Relaxed structures from a DFT study of SiFCH3 adsorbed on Si-terminated IrSi(011) (axes b < a < c)

They can include metastable forms and reference structures, such as a clean host or a free molecule. Learned potentials proposed many of the starting structures, and made any amorphous part.

A slab (CFH3Ir48Si49), relaxed in rev-vdW-DF2 with the first 48 atoms held:
102
Lattice="13.176 0 0 -5.5698 11.9409 0 0 0 25" pbc="T T F"
Si 6.923 2.416 6
Si -0.296 2.818 6
Si 2.237 5.401 6
Si 8.194 5.803 6
Si -2.449 8.386 6
Si 3.507 8.788 6
Si 6.04 11.371 6
Si -1.179 11.774 6
Ir 0.398 0.6 6.788
Ir 4.62 2.107 6.788
Ir 8.888 3.585 6.788
Ir -0.066 5.092 6.788
Ir 4.201 6.571 6.788
Ir 8.423 8.078 6.788
Ir -0.485 9.556 6.788
Ir 3.737 11.063 6.788
Ir 6.696 0.194 7.05
Ir 10.963 1.672 7.05
Ir 2.009 3.179 7.05
Ir 6.277 4.657 7.05
Ir -2.677 6.164 7.05
Ir 1.59 7.643 7.05
Ir 5.812 9.15 7.05
Ir -3.096 10.628 7.05
Si 2.703 0.961 7.837
Si 8.66 1.364 7.837
Si 11.193 3.947 7.837
Si 3.973 4.349 7.837
Si 6.506 6.932 7.837
Si -0.713 7.334 7.837
Si 1.82 9.917 7.837
Si 7.777 10.319 7.837
Si 12.434 0.724 8.916
Si 5.215 1.126 8.916
Si 7.747 3.709 8.916
Si 0.528 4.111 8.916
Si 3.061 6.694 8.916
Si 9.018 7.096 8.916
Si -1.625 9.68 8.916
Si 4.331 10.082 8.916
Ir 10.131 0.415 9.704
Ir 1.222 1.894 9.704
Ir 5.444 3.401 9.704
Ir 9.712 4.879 9.704
Ir 0.758 6.386 9.704
Ir 5.025 7.864 9.704
Ir -3.929 9.371 9.704
Ir 0.339 10.849 9.704
Ir -1.374 2.969 9.914
Ir 2.838 4.497 9.906
Ir 7.114 5.964 9.913
Ir -1.852 7.475 9.914
Ir 2.423 8.94 9.905
Ir 6.647 10.465 9.917
Ir 3.322 0.023 9.954
Ir 7.523 1.488 9.967
Si 3.514 2.295 10.711
Si 9.521 2.651 10.743
Si -1.175 5.259 10.738
Si 4.818 5.646 10.742
Si 7.315 8.248 10.741
Si 0.132 8.623 10.728
Si 2.65 11.21 10.721
Si -4.543 11.597 10.763
Si 0.111 2.124 11.882
Si 6.14 2.486 11.877
Si 8.6 5.126 11.88
Si 1.454 5.464 11.876
Si 3.913 8.134 11.879
Si -3.242 8.48 11.882
Si -0.77 11.116 11.874
Si 5.256 11.47 11.878
Ir 2.19 3.235 12.541
Ir 10.993 1.856 12.618
Ir 6.289 4.835 12.583
Ir -2.522 6.257 12.588
Ir 1.612 7.803 12.574
Ir 5.959 9.255 12.588
Ir -3.07 10.8 12.627
Ir 6.789 0.302 12.847
Ir 8.378 2.877 12.785
Ir -0.482 4.319 12.788
Ir 3.686 5.878 12.804
Ir 7.996 7.315 12.797
Ir -0.992 8.844 12.784
Ir 3.297 10.332 12.806
Ir 7.492 11.832 12.822
Ir 4.182 1.339 13.002
Si 9.136 0.653 13.441
Si 4.4 3.669 13.398
Si 10.348 4.049 13.414
Si -0.27 6.6 13.405
Si 5.666 7.038 13.409
Si 8.217 9.591 13.426
Si 0.986 9.953 13.405
Si 1.843 1.045 13.466
Si 5.626 0.814 14.813
H 6.618 2.969 15.535
F -0.43 11.515 15.748
C 6.237 2.074 16.05
H 7.05 1.633 16.648
H 5.425 2.363 16.736

A slab (CFH3Ir48Si49), relaxed in rev-vdW-DF2 with the first 48 atoms held:
102
Lattice="13.176 0 0 -5.5698 11.9409 0 0 0 25" pbc="T T F"
Si 6.923 2.416 6
Si -0.296 2.818 6
Si 2.237 5.401 6
Si 8.194 5.803 6
Si -2.449 8.386 6
Si 3.507 8.788 6
Si 6.04 11.371 6
Si -1.179 11.774 6
Ir 0.398 0.6 6.788
Ir 4.62 2.107 6.788
Ir 8.888 3.585 6.788
Ir -0.066 5.092 6.788
Ir 4.201 6.571 6.788
Ir 8.423 8.078 6.788
Ir -0.485 9.556 6.788
Ir 3.737 11.063 6.788
Ir 6.696 0.194 7.05
Ir 10.963 1.672 7.05
Ir 2.009 3.179 7.05
Ir 6.277 4.657 7.05
Ir -2.677 6.164 7.05
Ir 1.59 7.643 7.05
Ir 5.812 9.15 7.05
Ir -3.096 10.628 7.05
Si 2.703 0.961 7.837
Si 8.66 1.364 7.837
Si 11.193 3.947 7.837
Si 3.973 4.349 7.837
Si 6.506 6.932 7.837
Si -0.713 7.334 7.837
Si 1.82 9.917 7.837
Si 7.777 10.319 7.837
Si 12.434 0.724 8.916
Si 5.215 1.126 8.916
Si 7.747 3.709 8.916
Si 0.528 4.111 8.916
Si 3.061 6.694 8.916
Si 9.018 7.096 8.916
Si -1.625 9.68 8.916
Si 4.331 10.082 8.916
Ir 10.131 0.415 9.704
Ir 1.222 1.894 9.704
Ir 5.444 3.401 9.704
Ir 9.712 4.879 9.704
Ir 0.758 6.386 9.704
Ir 5.025 7.864 9.704
Ir -3.929 9.371 9.704
Ir 0.339 10.849 9.704
Ir 7.524 1.513 9.905
Ir -1.376 2.979 9.912
Ir 2.836 4.491 9.915
Ir 7.109 5.954 9.904
Ir -1.843 7.48 9.917
Ir -2.259 11.925 9.915
Ir 2.44 8.98 9.959
Ir 6.639 10.442 9.969
Si 3.511 2.273 10.738
Si 9.504 2.661 10.742
Si -1.175 5.263 10.739
Si 4.819 5.636 10.727
Si 7.337 8.224 10.719
Si 2.628 11.256 10.707
Si -4.538 11.606 10.745
Si 0.144 8.611 10.764
Si 0.109 2.138 11.88
Si 6.138 2.475 11.877
Si 8.598 5.145 11.879
Si 1.443 5.495 11.882
Si 3.915 8.123 11.873
Si -3.234 8.485 11.878
Si -0.774 11.079 11.881
Si 5.256 11.438 11.875
Ir 6.873 0.249 12.543
Ir 10.972 1.847 12.574
Ir 2.161 3.27 12.586
Ir 6.297 4.814 12.572
Ir -2.533 6.268 12.586
Ir 1.615 7.811 12.639
Ir -3.068 10.811 12.62
Ir 4.202 1.332 12.787
Ir 8.371 2.889 12.803
Ir -0.497 4.327 12.794
Ir 3.692 5.854 12.786
Ir 7.984 7.347 12.804
Ir -1 8.845 12.821
Ir 7.492 11.83 12.782
Ir 5.903 9.253 12.854
Ir 3.295 10.287 12.977
Si 9.088 0.678 13.399
Si 1.855 1.062 13.414
Si 4.415 3.611 13.407
Si 10.35 4.049 13.408
Si -0.276 6.602 13.427
Si 5.676 6.962 13.399
Si 8.249 9.609 13.444
Si 0.956 10.001 13.462
Si 4.711 9.769 14.805
H 3.618 7.705 15.633
F 5.296 11.012 15.672
C 4.112 8.567 16.105
H 4.953 8.218 16.726
H 3.388 9.073 16.762
